Relaxed surfaces of CuAl (C2/m)

Miller indices refer to the conventional cell with roughly a = 12.1 Å, b = 4.1 Å, c = 6.9 Å, beta = 125.0°. A slab's termination, or an adsorbate's site, needn't be the most stable one. Unless it was free, the lattice is the bulk crystal's, which may come from another functional.

A (31-2) slab with H added as an adsorbate (30 Al, 30 Cu and 1 H atoms), relaxed in RPBE with the first 35 atoms held:
61
Lattice="6.4508 0 0 0.0108 17.4117 0 0 0 21.8786" pbc="T T F"
Cu 4.301 7.351 6.547
Al 3.725 1.159 6.557
Cu 4.214 16.038 6.572
Cu 2.939 3.502 6.799
Al 2.331 5.971 6.846
Al 4.782 13.498 6.875
Al 2.335 14.47 6.875
Al 4.934 5.021 6.979
Al 4.449 9.736 6.973
Cu 2.833 11.899 7.051
Cu 2.182 8.491 7.212
Cu 1.902 16.947 7.239
Al 1.062 1.927 7.31
Al 0.708 10.468 7.443
Al 0.006 7.276 7.65
Al 6.381 15.44 7.697
Cu 0.749 4.387 7.815
Cu 5.657 0.332 7.915
Cu 0.666 12.994 7.856
Cu 5.148 2.837 8.152
Cu 5.1 11.612 8.424
Al 3.708 16.254 9.017
Cu 3.112 1.521 9.107
Al 3.772 7.658 9.07
Cu 3.037 10.258 9.086
Al 3.077 4.083 9.301
Al 3.069 12.832 9.431
Cu 1.637 6.219 9.452
Cu 1.61 14.881 9.532
Al 1.233 0.072 9.689
Al 1.238 8.778 9.689
Cu 0.866 2.675 9.847
Al 5.857 4.724 9.948
Cu 0.839 11.338 9.926
Al 5.85 13.473 10.078
Al 5.217 1.345 10.346
Cu 5.891 7.299 10.289
Al 5.152 9.904 10.31
Cu 5.811 16.037 10.366
Cu 3.831 5.942 10.953
Cu 3.758 14.706 11.143
Cu 1.812 4.565 11.527
Cu 3.313 17.228 11.461
Cu 1.702 13.191 11.573
Al 2.553 2.121 11.667
Al 2.459 10.274 11.725
Al 1.764 7.087 11.932
Al 1.463 15.643 12.013
Cu 0.576 0.599 12.128
Cu 0.287 9.069 12.171
Cu 6.095 5.657 12.33
Al 3.985 12.519 12.333
Al 4.475 7.821 12.394
Al 0.138 3.089 12.482
Al 4.139 4.068 12.52
Al 0.133 11.595 12.528
Cu 5.97 14.08 12.653
Cu 4.717 1.532 12.817
Cu 4.618 10.205 12.82
Al 5.195 16.452 12.876
H 5.419 15.074 13.916

A (51-1) slab with H added as an adsorbate (20 Al, 20 Cu and 1 H atoms), relaxed in RPBE with the first 20 atoms held:
41
Lattice="8.123 0 0 -0.1497 8.7078 0 0 0 20.8195" pbc="T T F"
Al 6.019 0.066 5.936
Al 2.09 6.098 5.857
Cu 4.048 1.606 5.97
Al 5.812 5.802 6.022
Cu 2.054 0.02 6.123
Cu 3.813 4.304 6.071
Cu -0.017 4.57 6.07
Al 6.127 2.979 6.218
Cu 7.9 7.153 6.216
Al 1.707 2.56 6.278
Al 0.163 0.436 7.764
Cu 1.886 4.513 8.015
Al 3.684 8.695 7.988
Cu 7.984 2.923 8.063
Al 3.933 2.953 8.114
Cu 5.983 7.43 8.132
Al 4.014 5.895 8.249
Cu 1.667 7.184 8.163
Cu 5.95 1.318 8.369
Al 7.617 5.442 8.416
Al 6.23 3.373 9.887
Cu 7.865 7.489 9.945
Cu 4.044 1.619 10.148
Al 1.709 2.899 10.075
Cu 7.867 1.375 10.154
Al 1.755 5.831 10.198
Al 2.053 0.076 10.295
Cu 3.823 4.295 10.325
Cu 5.845 5.874 10.261
Al 5.493 8.367 10.552
Cu 5.983 1.687 12.008
Al 3.997 6.292 12.039
Al 7.705 5.816 12.111
Al 7.96 0.042 12.344
Cu 3.782 0.127 12.265
Al 8.032 3.02 12.321
Cu 5.714 4.237 12.262
Cu 1.912 4.508 12.25
Cu 1.646 7.187 12.337
Al 3.646 2.693 12.499
H 3.2 1.258 13.393

A (51-1) slab with H added as an adsorbate (20 Al, 20 Cu and 1 H atoms), relaxed in RPBE with the first 20 atoms held:
41
Lattice="8.123 0 0 -0.1497 8.7078 0 0 0 20.8195" pbc="T T F"
Al 6.019 0.066 5.936
Al 2.09 6.098 5.857
Cu 4.048 1.606 5.97
Al 5.812 5.802 6.022
Cu 2.054 0.02 6.123
Cu 3.813 4.304 6.071
Cu -0.017 4.57 6.07
Al 6.127 2.979 6.218
Cu 7.9 7.153 6.216
Al 1.707 2.56 6.278
Al 0.163 0.436 7.764
Cu 1.886 4.513 8.015
Al 3.684 8.695 7.988
Cu 7.984 2.923 8.063
Al 3.933 2.953 8.114
Cu 5.983 7.43 8.132
Al 4.014 5.895 8.249
Cu 1.667 7.184 8.163
Cu 5.95 1.318 8.369
Al 7.617 5.442 8.416
Al 6.214 3.364 9.883
Cu 7.882 7.475 9.92
Cu 4 1.603 10.12
Al 1.684 2.913 10.079
Cu 7.838 1.373 10.179
Al 1.776 5.838 10.197
Al 2.016 0.102 10.312
Cu 3.838 4.289 10.293
Cu 5.863 5.87 10.271
Al 5.548 8.353 10.571
Cu 5.859 1.691 11.962
Al 7.704 5.83 12.142
Al 4.012 6.219 12.077
Cu 3.795 0.065 12.173
Al 8.053 2.939 12.346
Cu 5.768 4.225 12.265
Cu 1.893 4.515 12.253
Cu 1.668 7.172 12.326
Al 8.017 0.082 12.361
Al 3.619 2.737 12.444
H 0.357 1.507 13.354

A (51-1) slab with H added as an adsorbate (20 Al, 20 Cu and 1 H atoms), relaxed in RPBE with the first 20 atoms held:
41
Lattice="8.123 0 0 -0.1497 8.7078 0 0 0 20.8195" pbc="T T F"
Al 6.019 0.066 5.936
Al 2.09 6.098 5.857
Cu 4.048 1.606 5.97
Al 5.812 5.802 6.022
Cu 2.054 0.02 6.123
Cu 3.813 4.304 6.071
Cu -0.017 4.57 6.07
Al 6.127 2.979 6.218
Cu 7.9 7.153 6.216
Al 1.707 2.56 6.278
Al 0.163 0.436 7.764
Cu 1.886 4.513 8.015
Al 3.684 8.695 7.988
Cu 7.984 2.923 8.063
Al 3.933 2.953 8.114
Cu 5.983 7.43 8.132
Al 4.014 5.895 8.249
Cu 1.667 7.184 8.163
Cu 5.95 1.318 8.369
Al 7.617 5.442 8.416
Al 6.204 3.363 9.868
Al 1.697 2.901 9.978
Cu 7.876 7.475 9.972
Cu 7.847 1.367 10.188
Cu 4.04 1.618 10.159
Al 1.759 5.828 10.196
Al 2.029 0.089 10.32
Cu 3.828 4.274 10.323
Cu 5.853 5.869 10.266
Al 5.542 8.369 10.551
Al 3.997 6.257 12.027
Cu 5.946 1.672 12.117
Al 7.719 5.818 12.13
Cu 3.8 0.063 12.179
Al 0.004 2.987 12.215
Cu 5.75 4.25 12.25
Cu 1.926 4.539 12.266
Cu 1.66 7.185 12.347
Al 7.985 0.037 12.394
Al 3.471 2.626 12.441
H 5.226 2.928 13.188

A (51-1) slab (30 Al and 30 Cu atoms), relaxed in r2SCAN:
60
Lattice="7.9724 0 0 -0.1629 8.5419 0 0 0 24.7033" pbc="T T F"
Al 2.047 6.005 7.097
Al 5.915 0.07 7.163
Cu 3.97 1.594 7.236
Al 5.693 5.716 7.216
Cu 3.737 4.229 7.339
Cu -0.02 4.503 7.336
Cu 2.002 0.043 7.385
Al 6.005 2.95 7.436
Al 1.673 2.541 7.499
Cu 7.753 7.023 7.489
Al 0.159 0.437 8.989
Al 3.611 8.529 9.142
Cu 1.844 4.447 9.202
Al 3.848 2.908 9.338
Cu 7.836 2.886 9.278
Cu 5.871 7.303 9.311
Al 3.943 5.772 9.43
Cu 1.633 7.056 9.372
Cu 5.831 1.325 9.532
Al 7.498 5.376 9.589
Al 6.096 3.301 11.058
Al 1.66 2.878 11.198
Cu 7.725 7.337 11.154
Cu 7.713 1.386 11.338
Cu 3.953 1.589 11.336
Cu 5.75 5.76 11.341
Al 2.039 0.079 11.438
Al 1.755 5.754 11.368
Cu 3.761 4.187 11.541
Al 5.408 8.219 11.604
Al 4.021 6.162 13.099
Cu 5.831 1.653 13.162
Al 7.837 0.086 13.335
Al 7.554 5.76 13.265
Cu 3.842 0.08 13.362
Cu 5.639 4.251 13.367
Cu 1.879 4.453 13.365
Al -0.04 2.961 13.505
Cu 1.704 7.044 13.55
Al 3.497 2.538 13.646
Al 2.095 0.463 15.114
Cu 3.762 4.515 15.171
Al 5.649 0.068 15.273
Cu 7.796 7.325 15.331
Al 5.745 2.931 15.366
Cu 1.757 2.953 15.425
Cu 3.558 7.079 15.393
Cu 7.748 1.392 15.502
Al 5.819 5.852 15.561
Al 1.461 5.403 15.715
Al -0.053 3.298 17.204
Cu 1.677 7.358 17.214
Al 3.587 2.89 17.267
Cu 7.59 5.796 17.319
Cu 1.64 1.336 17.368
Cu 5.855 1.61 17.365
Al 3.9 0.123 17.488
Cu 5.622 4.245 17.467
Al 3.678 5.769 17.54
Al 7.382 8.376 17.606

A (31-2) slab (50 Al and 50 Cu atoms), relaxed in r2SCAN:
100
Lattice="6.3216 0 0 -0.0076 17.0986 0 0 0 26.8051" pbc="T T F"
Cu 6.136 0.044 7.536
Cu 4.251 7.156 7.848
Cu 4.198 15.68 7.823
Al 4.011 1.075 7.911
Al 2.354 5.772 8.14
Al 4.364 9.524 8.144
Al 4.794 13.25 8.071
Al 2.331 14.22 8.129
Cu 2.95 3.326 8.232
Al 4.906 4.842 8.161
Cu 2.841 11.674 8.262
Al 0.974 1.89 8.484
Cu 2.166 8.258 8.507
Cu 2.024 16.684 8.483
Al 0.751 10.261 8.617
Al 0.037 7.038 8.931
Al 6.27 15.261 9.025
Cu 0.78 4.284 9.105
Cu 0.717 12.766 9.077
Cu 5.076 2.802 9.517
Cu 5.032 11.356 9.602
Cu 2.986 1.498 10.186
Cu 2.987 10.039 10.225
Al 3.703 16.048 10.242
Al 3.755 7.466 10.285
Al 3.021 4.003 10.573
Al 2.98 12.536 10.563
Cu 1.623 6.098 10.722
Cu 1.617 14.64 10.726
Al 1.147 0.069 10.776
Al 1.225 8.601 10.873
Cu 0.771 2.55 11.032
Al 5.746 4.7 11.142
Cu 0.771 11.101 11.064
Al 5.714 13.239 11.145
Al 4.957 1.176 11.525
Al 4.978 9.687 11.549
Cu 5.773 7.183 11.611
Cu 5.722 15.736 11.587
Cu 3.74 5.76 12.186
Cu 3.698 14.325 12.167
Al 2.47 1.866 12.708
Cu 1.679 4.382 12.68
Al 2.475 10.424 12.732
Cu 1.661 12.941 12.678
Al 1.703 6.868 13.117
Al 1.67 15.436 13.105
Cu 0.313 0.475 13.198
Cu 0.337 9.016 13.244
Al 6.219 2.968 13.403
Al 6.215 11.517 13.403
Cu 5.803 5.46 13.607
Cu 5.772 14.018 13.561
Al 4.439 7.598 13.7
Al 4.405 16.166 13.688
Cu 4.437 1.554 14.125
Al 3.647 4.069 14.097
Cu 4.447 10.093 14.128
Al 3.633 12.61 14.073
Cu 2.376 0.175 14.619
Cu 2.41 8.708 14.638
Cu 0.387 7.298 15.218
Cu 0.336 15.85 15.194
Al 1.16 4.759 15.28
Al 1.13 13.347 15.256
Al 0.37 1.235 15.663
Al 0.395 9.795 15.66
Cu 5.338 11.933 15.741
Cu 5.345 3.385 15.773
Al 4.884 14.433 15.932
Al 4.969 5.866 16.029
Cu 4.492 8.394 16.08
Cu 4.485 16.935 16.083
Al 3.095 1.932 16.232
Al 3.128 10.498 16.242
Al 2.353 15.568 16.52
Cu 3.13 4.437 16.619
Al 2.405 6.986 16.563
Cu 3.122 12.994 16.58
Cu 1.076 11.678 17.204
Cu 1.041 3.133 17.288
Cu 5.337 1.651 17.7
Cu 5.392 10.268 17.728
Al 6.161 7.773 17.78
Al 6.071 15.996 17.875
Al 5.357 12.772 18.188
Al 5.143 4.045 18.321
Cu 4.084 6.35 18.322
Cu 3.942 14.775 18.299
Cu 3.267 11.36 18.543
Al 1.21 1.093 18.645
Cu 3.166 2.609 18.573
Al 3.762 0.163 18.665
Al 3.778 8.814 18.677
Al 1.315 9.784 18.734
Al 1.745 13.51 18.661
Al 2.105 4.86 18.894
Cu 1.91 7.353 18.982
Cu 1.857 15.878 18.957
Cu 6.302 5.891 19.269

A (20-1) slab (30 Al and 30 Cu atoms), relaxed in r2SCAN:
60
Lattice="4.0638 0 0 0 11.9723 0 0 0 31.0736" pbc="T T F"
Al 0 4.545 7.292
Cu 2.032 5.937 7.257
Al 0 7.318 7.407
Cu 2.032 3.759 8.443
Cu 0 2.191 8.503
Cu 2.032 8.123 8.476
Cu 0 9.692 8.459
Al 0 0.012 9.604
Al 2.032 6.031 9.742
Al 2.032 10.147 9.719
Al 2.032 1.879 10.005
Al 0 4.016 9.976
Al 0 7.992 10.202
Cu 2.032 4.22 11.442
Cu 0 10.241 11.43
Cu 2.032 11.847 11.39
Cu 0 5.882 11.467
Al 0 0.601 12.651
Cu 2.032 2.04 12.707
Al 2.032 6.622 12.723
Cu 0 8.06 12.744
Al 2.032 9.516 12.707
Al 0 3.479 12.77
Cu 0 5.86 14.046
Cu 2.032 11.839 13.999
Cu 2.032 4.206 14.058
Cu 0 10.202 14.068
Al 2.032 2.108 15.314
Al 0 8.127 15.325
Al 0 0.104 15.537
Al 2.032 6.091 15.537
Al 0 4.054 15.749
Al 2.032 10.074 15.759
Cu 0 1.979 17.005
Cu 0 6.321 17.028
Cu 2.032 7.975 17.016
Cu 2.032 0.342 17.075
Cu 0 4.121 18.33
Al 0 8.702 18.303
Al 2.032 2.665 18.366
Al 2.032 5.559 18.35
Cu 2.032 10.141 18.366
Al 0 11.581 18.422
Cu 0 1.94 19.644
Cu 0 6.3 19.607
Cu 2.032 7.961 19.631
Cu 2.032 0.335 19.684
Al 0 4.189 20.871
Al 0 8.165 21.098
Al 2.032 10.302 21.069
Al 2.032 6.15 21.331
Al 2.032 2.034 21.354
Al 0 0.197 21.469
Cu 0 2.489 22.615
Cu 2.032 4.058 22.597
Cu 2.032 8.423 22.631
Cu 0 9.99 22.57
Al 0 4.863 23.666
Cu 2.032 6.244 23.817
Al 0 7.637 23.781

A (40-1) slab (40 Al and 40 Cu atoms), relaxed in r2SCAN:
80
Lattice="8.1275 0 0 2.0319 11.394 0 0 0 25.9663" pbc="T T F"
Al 2.029 3.199 7.098
Cu 4.051 7.339 7.894
Cu 8.14 7.337 7.896
Al 4.029 4.855 7.951
Al 8.161 4.854 7.953
Al 4.068 10.047 8.005
Al 8.124 10.067 8.027
Cu 4.017 2.528 8.547
Cu 8.173 2.528 8.551
Cu 2.031 8.826 8.582
Cu 6.097 8.808 8.599
Cu 2.032 11.349 8.552
Cu 6.094 11.344 8.567
Al 6.094 6.363 9.04
Al 6.095 1.326 9.092
Al 2.034 6.386 9.108
Al 2.032 1.254 9.196
Cu 6.095 3.893 9.174
Cu 2.032 3.952 9.451
Al 4.056 8.235 10.057
Al 8.136 8.23 10.058
Cu 4.078 1.21 10.757
Cu 8.114 1.206 10.755
Al 4.093 3.944 10.753
Al 8.098 3.943 10.752
Al 2.025 10.131 10.795
Al 6.103 10.134 10.802
Cu 6.098 7.712 11.435
Cu 6.096 5.189 11.486
Cu 2.03 7.721 11.478
Cu 2.031 2.64 11.645
Cu 6.097 2.647 11.556
Cu 2.03 5.19 11.56
Al 2.034 0.221 12.084
Al 6.092 0.229 12.124
Cu 4.066 9.189 12.239
Al 4.069 6.429 12.252
Al 8.122 6.43 12.263
Cu 8.127 9.183 12.252
Al 4.092 2.112 12.983
Al 8.099 2.109 12.983
Cu 2.03 6.426 13.727
Cu 6.096 6.432 13.714
Al 2.027 9.186 13.715
Al 6.101 9.185 13.703
Al 6.099 3.992 13.842
Al 2.03 4 13.882
Cu 2.033 1.581 14.321
Cu 6.095 1.574 14.41
Cu 4.065 10.425 14.407
Cu 4.065 7.894 14.489
Cu 8.126 7.903 14.531
Cu 8.127 10.426 14.48
Al 4.093 0.278 15.214
Al 8.099 0.278 15.213
Cu 4.077 3.015 15.211
Cu 8.114 3.012 15.209
Al 4.071 5.484 15.172
Al 8.12 5.481 15.165
Al 2.04 7.38 15.91
Al 6.088 7.385 15.908
Cu 2.032 0.27 16.515
Cu 6.097 0.328 16.792
Al 2.032 2.967 16.771
Al 6.097 2.895 16.875
Al 4.062 9.229 16.858
Al 8.129 9.253 16.926
Cu 4.018 1.693 17.415
Cu 8.174 1.694 17.419
Cu 4.063 4.266 17.414
Cu 8.129 4.271 17.399
Cu 4.065 6.79 17.384
Cu 8.126 6.807 17.367
Al 6.099 5.548 17.939
Al 2.028 5.568 17.961
Al 2.066 10.761 18.015
Al 6.062 10.762 18.013
Cu 2.045 8.276 18.072
Cu 6.083 8.278 18.071
Al 2.034 1.023 18.868
